Relaxed point defects in Bi14MoO24 (P1)

Each is one defect in a periodic cell, named by the atoms that it adds and removes. Nearby atoms may have rearranged, and its site needn't be the most stable one. Unless it was free, the lattice is the bulk crystal's, which may come from another functional.

One interstitial S atom (Bi28Mo2O48S, charge -2), loosely relaxed in r2SCAN:
79
Lattice="-4.4183 4.3373 8.6306 4.3179 -4.4639 8.6253 8.7987 8.7839 -0.0064" pbc="T T T"
O 7.711 7.507 1.275
O 4.832 6.035 1.417
O 0.512 1.558 1.489
O 3.279 3.163 1.457
Bi 6.113 7.9 2.734
Bi 4.342 4.416 2.846
Bi 2.599 0.89 2.999
O 2.54 5.417 3.595
O 7.038 9.713 3.562
O 6.747 4.786 4.049
O 1.544 -0.644 4.339
O 4.206 -0.216 4.344
O 4.148 8.473 4.334
O 1.012 1.978 4.384
O 3.661 2.456 4.382
O 4.682 5.369 5.618
Bi 2.952 7.083 5.647
Bi 3.004 -1.695 5.705
Bi 0.099 0.392 5.722
Bi 5.063 1.328 5.69
Bi 2.103 3.396 5.748
S 9.167 5.436 5.675
Mo 6.49 5.54 5.658
O 6.689 7.304 5.675
Bi 5.158 9.947 5.693
O -0.502 4.532 6.175
O 4.168 -0.208 7.038
O 4.129 8.461 7.037
O 1.529 -0.685 7.09
O 1.024 1.957 7.077
O 3.665 2.442 7.066
O 1.396 8.175 7.083
O 3.919 11.13 7.149
O 6.722 4.694 7.22
O 7.022 0.883 7.788
O 2.519 5.338 7.774
O 11.517 5.3 7.827
O 7.061 9.624 7.837
Bi 2.613 0.849 8.431
Bi 2.657 9.687 8.377
Bi 6.057 -0.867 8.582
Bi 7.976 2.688 8.643
Bi -4.316 4.26 8.637
Bi 4.337 4.368 8.561
Bi 9.662 6.162 8.556
Bi 0.79 6.291 8.631
Bi 6.069 7.839 8.627
Bi -0.814 2.625 8.661
O 1.957 -1.321 9.904
O 4.784 0.211 9.872
O 0.446 1.525 9.94
O 3.275 3.125 9.936
O 4.846 8.938 9.944
O 6.251 3.097 9.963
O 9.202 4.518 10.023
O 0.394 4.608 10.047
O 4.817 5.97 10.017
O 1.899 7.468 9.973
O 7.66 7.411 10.079
O -2.379 3.078 10.169
Bi 5.137 1.9 11.297
Bi 3.552 -1.789 11.374
Bi 0.04 -0.151 11.361
Bi 1.656 3.557 11.382
Bi 3.572 7.093 11.369
Bi 5.285 10.545 11.456
Bi 6.976 5.29 11.634
O 2.575 5.333 12.224
O 7.118 9.665 12.195
O 2.521 0.791 12.335
O 5.722 3.747 12.903
O 5.507 6.459 12.941
O 8.242 6.689 12.904
Mo 2.544 1.065 14.085
Bi 4.427 4.874 14.329
Bi 6.637 7.802 14.325
O 2.851 2.79 14.378
O 0.95 0.627 14.704
O 5.508 6.423 15.691

One interstitial S atom (Bi28Mo2O48S), loosely relaxed in r2SCAN:
79
Lattice="-4.4183 4.3373 8.6306 4.3179 -4.4639 8.6253 8.7987 8.7839 -0.0064" pbc="T T T"
Bi 8.757 8.774 0.024
O 7.63 7.567 1.347
O 4.803 5.927 1.364
O 0.364 1.623 1.536
O 3.1 3.131 1.589
Bi 4.645 4.181 2.643
Bi 5.999 7.936 2.834
Bi 2.382 1.01 3.008
O 6.907 9.73 3.645
O 7.077 5.108 3.756
O 3.387 5.421 4.176
O 0.845 2.05 4.334
O 1.445 -0.616 4.383
O 3.478 2.276 4.497
S 4.528 5.019 5.425
Mo 7.289 5.493 5.501
Bi 2.946 -1.683 5.675
Bi -0.043 0.404 5.724
O 9.058 5.357 5.689
Bi 2.905 7.32 5.725
Bi 5.073 10.151 5.728
Bi 4.972 1.314 5.784
Bi 2.071 3.377 5.843
O 6.951 7.213 5.784
O -0.895 4.498 6.374
O 6.698 4.385 6.791
O 1.337 -0.755 7.105
O 4.017 -0.248 7.074
O 0.947 1.921 7.077
O 1.333 8.268 7.114
O 4.112 8.646 7.089
O 3.562 2.401 7.208
O 11.294 5.238 7.822
O 6.955 9.665 7.795
O 6.877 0.915 7.867
O 2.39 5.072 7.94
Bi 2.415 0.741 8.443
Bi 2.541 9.773 8.402
Bi -0.917 2.65 8.648
Bi 4.335 4.28 8.582
Bi 0.701 6.178 8.575
Bi 9.509 6.159 8.598
Bi 6 7.887 8.587
Bi 5.934 -0.848 8.658
Bi 7.898 2.664 8.673
O 1.813 -1.371 9.892
O 1.833 7.429 9.858
O 4.658 0.225 9.96
O 0.324 1.544 9.954
O -2.593 3.055 10.032
O 6.239 3.118 10.036
O 4.799 5.925 10.035
O 4.77 8.941 9.951
O 9.092 4.555 10.119
O 0.263 4.664 10.096
O 7.564 7.466 10.119
O 3.434 3.054 10.175
Bi 4.953 1.973 11.261
Bi 3.555 7.047 11.341
Bi 8.711 8.707 11.406
Bi 5.169 10.582 11.381
Bi 3.404 -1.753 11.452
Bi 1.471 3.603 11.472
Bi 6.873 5.371 11.626
O 6.984 9.714 12.223
O 2.461 5.349 12.257
O 2.699 0.994 12.375
O 5.651 3.823 12.943
O 5.326 6.529 12.942
O -0.199 4.012 13.035
O 8.409 4.175 13.031
O 8.036 6.832 12.984
Mo 2.384 1.149 14.118
Bi 4.319 4.925 14.345
O 0.675 0.784 14.399
Bi 6.503 7.882 14.352
O 2.739 2.815 14.602
O 5.374 6.476 15.69
O 8.045 6.838 15.744

One interstitial S atom (Bi28Mo2O48S, charge +2), loosely relaxed in r2SCAN:
79
Lattice="-4.4183 4.3373 8.6306 4.3179 -4.4639 8.6253 8.7987 8.7839 -0.0064" pbc="T T T"
Bi 0.048 0.055 0.012
O 7.686 7.515 1.226
O 4.673 6.134 1.475
O 0.409 1.638 1.557
O 3.133 3.248 1.66
Bi 6.054 7.953 2.756
Bi 4.148 4.586 2.961
Bi 2.514 1.116 3.096
O 6.93 9.763 3.638
O 6.796 5.369 3.765
O 2.418 5.508 3.78
O 1.477 -0.69 4.35
O 0.903 2.002 4.408
O 4.29 8.566 4.382
O 4.128 -0.035 4.454
O 3.477 2.601 4.564
Mo 7.088 5.308 5.505
Bi 3.092 -1.556 5.701
Bi 3.033 7.244 5.726
Bi 5.173 10.13 5.688
Bi -0.004 0.332 5.777
O 8.59 4.403 5.792
Bi 4.944 1.516 5.866
Bi 1.886 3.432 5.855
O 7.265 6.977 6.086
O -0.682 4.518 6.278
O 5.719 4.528 6.313
O 1.487 -0.726 7.058
O 4.137 -0.121 7.14
O 0.924 1.911 7.143
O 1.398 8.046 7.142
O 4.146 8.676 7.07
O 3.537 2.507 7.224
O 2.48 5.336 7.732
O 7.06 0.87 7.838
O 11.353 5.254 7.795
O 7.066 9.497 7.776
Bi 0.66 6.135 8.41
Bi 2.739 9.896 8.434
Bi 2.517 0.818 8.497
Bi 6.074 7.783 8.538
Bi -0.946 2.627 8.555
Bi 9.589 6.193 8.594
Bi 5.989 -0.821 8.69
Bi 7.868 2.719 8.675
Bi 4.24 4.32 8.669
O 0.336 4.352 9.696
O 1.842 -1.349 9.937
O 4.71 0.302 9.958
O 0.284 1.567 9.975
O 3.145 3.009 9.99
O 6.137 3.111 9.963
O 9.128 4.574 10.044
O 4.908 8.89 10.002
O -2.518 3.087 10.076
O 4.909 5.944 10.143
O 1.771 7.055 10.09
O 7.592 7.395 10.115
Bi 1.364 3.274 11.201
Bi 5.018 1.945 11.359
Bi 4.043 7.346 11.419
Bi 8.701 8.648 11.417
Bi 3.444 -1.751 11.465
S 1.351 6.426 11.53
Bi 5.257 10.721 11.458
Bi 7 5.312 11.638
O 2.45 5.287 11.787
O 6.969 9.671 12.288
O 2.519 0.933 12.354
O 5.46 6.548 12.872
O 8.102 6.795 13.009
O 5.887 3.847 13.103
Mo 2.454 1.125 14.12
Bi 6.545 7.867 14.392
O 2.853 2.799 14.539
Bi 4.421 4.8 14.501
O 0.809 0.748 14.623
O 5.517 6.344 15.698
O 8.157 6.85 15.777

One interstitial S atom (Bi28Mo2O48S, charge +4), loosely relaxed in r2SCAN:
79
Lattice="-4.4183 4.3373 8.6306 4.3179 -4.4639 8.6253 8.7987 8.7839 -0.0064" pbc="T T T"
Bi 8.784 8.781 0.057
O 7.629 7.472 1.286
O 4.893 5.997 1.436
O 3.059 3.489 1.623
O 0.338 1.452 1.686
S 1.844 3.962 2.462
Bi 4.873 4.343 2.825
Bi 6.043 7.916 2.793
Bi 2.335 0.796 3.108
O 2.366 5.159 3.258
O 6.969 5.157 3.741
O 6.915 9.672 3.763
O 3.57 2.591 4.345
O 1.407 -0.759 4.448
O 4.076 -0.111 4.425
O 0.937 1.871 4.571
Mo 6.968 5.323 5.541
Bi 4.97 1.539 5.631
Bi 3.043 -1.61 5.737
Bi 3.084 7.259 5.741
Bi 5.126 10.198 5.721
Bi 1.977 3.37 5.802
Bi -0.035 0.342 5.881
O 5.332 4.895 6.022
O 7.33 6.984 5.994
O 8.155 4.223 6.241
O -0.531 4.527 6.233
O 1.52 8.097 7.013
O 1.562 -0.622 7.145
O 4.328 -0.185 7.075
O 3.512 2.419 7.1
O 4.215 8.599 7.051
O 0.912 2.026 7.254
O 7.124 0.82 7.656
O 11.37 5.306 7.815
O 2.562 5.453 7.826
O 7.023 9.645 7.838
Bi 6.074 -0.94 8.009
Bi 2.359 0.979 8.532
Bi 2.717 9.782 8.464
Bi 4.34 4.4 8.562
Bi 0.784 6.264 8.576
Bi 6.058 7.892 8.63
Bi 8.002 2.635 8.677
Bi -0.92 2.696 8.677
Bi 9.6 6.201 8.656
O 0.394 1.548 9.919
O 6.18 3.187 9.922
O 4.797 8.997 9.913
O 5.231 0.111 10.014
O 3.246 3.217 10.018
O 9.152 4.506 10.02
O 0.343 4.616 9.969
O 1.815 -1.403 10.064
O 4.812 5.903 10.098
O 1.675 7.483 10.12
O 7.589 7.464 10.203
O -2.493 3.089 10.254
Bi 4.917 2.365 11.354
Bi 1.49 3.62 11.42
Bi 3.373 -1.878 11.54
Bi -0.066 -0.052 11.484
Bi 3.65 6.991 11.467
Bi 5.193 10.552 11.458
Bi 7.013 5.441 11.623
O 2.627 0.897 12.34
O 2.507 5.33 12.284
O 6.992 9.719 12.349
O 5.801 3.682 12.895
O 8.486 4.23 13.016
O 5.39 6.414 12.973
O 8.043 6.895 13.038
Mo 2.513 1.012 14.095
Bi 4.408 4.828 14.404
Bi 6.458 7.803 14.428
O 0.923 0.454 14.581
O 2.664 2.758 14.571
O 5.404 6.339 15.774
O 8.03 6.813 15.758

One interstitial S atom (Bi28Mo2O48S, charge -1, atomic moments summing to 0.7 μB), loosely relaxed in r2SCAN:
79
Lattice="-4.4183 4.3373 8.6306 4.3179 -4.4639 8.6253 8.7987 8.7839 -0.0064" pbc="T T T"
O 7.779 7.482 1.345
O 4.825 6.056 1.423
O 0.517 1.552 1.481
O 3.272 3.162 1.47
Bi 6.119 7.907 2.735
Bi 4.329 4.425 2.845
Bi 2.618 0.922 3.005
O 2.518 5.393 3.604
O 7.048 9.707 3.594
O 6.763 4.81 4.062
O 1.582 -0.649 4.329
O 4.134 8.477 4.327
O 4.227 -0.184 4.354
O 1.004 1.974 4.376
O 3.65 2.469 4.381
O 4.647 5.343 5.615
Bi 3.077 -1.649 5.707
Bi 0.114 0.365 5.717
Bi 5.08 1.366 5.692
Bi 2.082 3.409 5.745
S 9.122 5.548 5.658
Mo 6.437 5.566 5.654
Bi 2.933 7.092 5.654
O 6.618 7.333 5.674
Bi 5.166 9.929 5.691
O -0.536 4.515 6.216
O 4.2 -0.179 7.033
O 4.117 8.467 7.044
O 1.568 -0.687 7.093
O 1.013 1.955 7.08
O 3.651 2.453 7.062
O 1.387 8.173 7.084
O 6.747 4.739 7.209
O 7.019 0.885 7.793
O 2.509 5.33 7.77
O 11.506 5.251 7.829
O 7.061 9.626 7.795
Bi 2.627 0.879 8.426
Bi 2.631 9.673 8.376
Bi 6.058 -0.872 8.585
Bi -0.794 2.607 8.634
Bi 7.959 2.684 8.644
Bi -4.304 4.245 8.649
Bi 4.329 4.381 8.566
Bi 9.694 6.161 8.576
Bi 0.783 6.284 8.636
Bi 6.073 7.851 8.622
O 1.934 -1.369 9.927
O 4.777 0.208 9.867
O 0.452 1.507 9.928
O 3.263 3.125 9.92
O 6.252 3.097 9.982
O 9.23 4.55 10.011
O 4.812 5.987 10.014
O 7.736 7.396 9.991
O 1.9 7.475 9.962
O 4.874 8.97 9.962
O -2.402 3.03 10.145
O 0.387 4.602 10.055
Bi 0.058 -0.169 11.343
Bi 5.126 1.885 11.3
Bi 3.571 -1.811 11.392
Bi 1.66 3.553 11.38
Bi 3.558 7.089 11.367
Bi 5.323 10.546 11.439
Bi 6.948 5.267 11.639
O 2.573 5.331 12.217
O 7.113 9.625 12.193
O 2.522 0.751 12.348
O 5.718 3.748 12.905
O 8.217 6.693 12.922
O 5.501 6.448 12.951
Mo 2.529 1.052 14.095
Bi 4.41 4.874 14.331
Bi 6.698 7.758 14.328
O 2.851 2.777 14.366
O 0.922 0.646 14.706
O 5.499 6.416 15.689
O 8.209 6.671 15.751

One interstitial S atom (Bi28Mo2O48S, charge +1, atomic moments summing to 0.7 μB), loosely relaxed in r2SCAN:
79
Lattice="-4.4183 4.3373 8.6306 4.3179 -4.4639 8.6253 8.7987 8.7839 -0.0064" pbc="T T T"
O 7.619 7.558 1.336
O 4.786 5.887 1.391
O 3.122 3.099 1.49
O 0.36 1.614 1.557
Bi 4.678 4.068 2.55
Bi 6.002 7.94 2.83
Bi 2.358 0.976 3.008
O 6.894 9.726 3.653
O 7.026 5.074 3.9
O 0.798 2.023 4.348
O 3.549 5.426 4.267
O 1.42 -0.629 4.378
O 4.173 -0.28 4.367
O 3.416 2.33 4.468
S 4.554 4.998 5.439
Mo 7.437 5.513 5.575
Bi 2.929 -1.674 5.668
Bi -0.078 0.369 5.731
O 9.204 5.461 5.665
Bi 5.084 10.158 5.721
Bi 4.912 1.366 5.751
Bi 1.933 3.33 5.835
O 6.967 7.201 5.845
Bi 2.876 7.377 5.771
O -0.853 4.47 6.332
O 6.823 4.426 6.838
O 4.001 -0.208 7.047
O 1.327 -0.759 7.109
O 0.894 1.907 7.087
O 1.327 8.283 7.127
O 4.103 8.672 7.098
O 3.511 2.457 7.163
O 6.863 0.924 7.832
O 11.303 5.243 7.813
O 6.951 9.646 7.8
O 2.422 5.089 7.898
Bi 2.402 0.731 8.449
Bi 2.56 9.814 8.415
Bi 0.696 6.138 8.524
Bi 5.909 -0.838 8.605
Bi -0.933 2.643 8.649
Bi 4.334 4.271 8.605
Bi 9.527 6.154 8.609
Bi 5.996 7.879 8.601
Bi 7.895 2.644 8.694
Bi 13.071 4.325 8.659
O 1.799 7.397 9.847
O 1.82 -1.346 9.876
O 4.651 0.232 9.94
O 0.329 1.543 9.942
O 6.212 3.121 10.019
O 4.784 5.902 10.048
O 4.761 8.94 9.951
O -2.592 3.064 10.057
O 0.265 4.644 10.055
O 9.091 4.551 10.126
O 7.562 7.458 10.124
O 3.422 3.052 10.172
Bi 4.937 1.962 11.25
Bi 3.564 7.019 11.359
Bi 8.715 8.712 11.396
Bi 5.179 10.575 11.377
Bi 3.391 -1.763 11.452
Bi 1.446 3.612 11.474
Bi 6.883 5.373 11.631
O 7 9.738 12.215
O 2.448 5.351 12.26
O 2.704 1.016 12.357
O 5.31 6.547 12.928
O 5.667 3.836 12.977
O 8.414 4.176 13.041
O 8.04 6.829 12.983
Mo 2.407 1.139 14.108
O 0.702 0.771 14.403
Bi 4.301 4.933 14.357
Bi 6.529 7.871 14.354
O 2.768 2.796 14.623
O 5.377 6.485 15.688
O 8.058 6.848 15.751

One interstitial S atom (Bi28Mo2O48S, charge +3, atomic moments summing to 0.7 μB), loosely relaxed in r2SCAN:
79
Lattice="-4.4183 4.3373 8.6306 4.3179 -4.4639 8.6253 8.7987 8.7839 -0.0064" pbc="T T T"
Bi 0.055 0.057 0.004
O 7.688 7.501 1.199
O 4.657 6.155 1.505
O 0.415 1.616 1.573
O 3.162 3.249 1.656
Bi 6.062 7.94 2.764
Bi 4.119 4.614 2.974
Bi 2.45 1.056 3.097
O 6.933 9.754 3.644
O 6.703 5.248 3.839
O 2.384 5.517 3.795
O 1.463 -0.698 4.354
O 4.13 -0.075 4.427
O 0.89 1.971 4.421
O 4.299 8.566 4.352
O 3.503 2.551 4.559
Mo 7.12 5.307 5.556
Bi 3.088 -1.578 5.708
Bi 3.044 7.239 5.697
Bi 5.185 10.12 5.678
Bi -0.009 0.333 5.796
O 8.695 4.509 5.766
Bi 4.957 1.468 5.858
Bi 1.916 3.404 5.851
O 7.215 7.013 6.048
O -0.671 4.628 6.375
O 5.88 4.465 6.5
O 1.489 -0.734 7.064
O 4.131 -0.146 7.13
O 1.357 7.972 7.108
O 4.139 8.677 7.054
O 0.927 1.912 7.166
O 3.564 2.492 7.232
O 2.424 5.272 7.645
O 7.1 0.86 7.831
O 11.371 5.267 7.793
O 7.07 9.544 7.817
Bi 0.605 6.094 8.239
Bi 2.77 9.921 8.435
Bi 2.541 0.794 8.488
Bi 6.089 7.796 8.538
Bi -0.938 2.643 8.581
Bi 9.598 6.186 8.602
Bi 6.023 -0.812 8.705
Bi 7.868 2.722 8.674
Bi 4.23 4.318 8.661
O 0.362 4.456 9.81
O 1.84 -1.346 9.946
O 4.722 0.322 9.937
O 6.113 3.137 9.925
O 0.293 1.624 10.045
O 3.137 3.053 10.022
O 1.785 6.999 9.992
O 4.925 8.905 9.998
O -2.502 3.092 10.109
O 9.142 4.57 10.057
O 4.882 5.972 10.139
O 7.604 7.4 10.105
Bi 1.343 3.21 11.219
Bi 5.005 1.962 11.341
S 1.206 6.408 11.305
Bi 4.093 7.391 11.425
Bi 8.698 8.612 11.448
Bi 3.443 -1.764 11.47
Bi 5.256 10.717 11.472
Bi 7.022 5.294 11.624
O 2.286 5.512 11.917
O 6.949 9.633 12.298
O 2.559 0.903 12.365
O 5.478 6.567 12.856
O 8.124 6.793 12.99
O 5.907 3.865 13.096
Mo 2.436 1.145 14.121
Bi 6.569 7.874 14.385
O 2.758 2.843 14.485
Bi 4.428 4.805 14.502
O 0.788 0.727 14.574
O 5.541 6.32 15.679
O 8.186 6.852 15.776
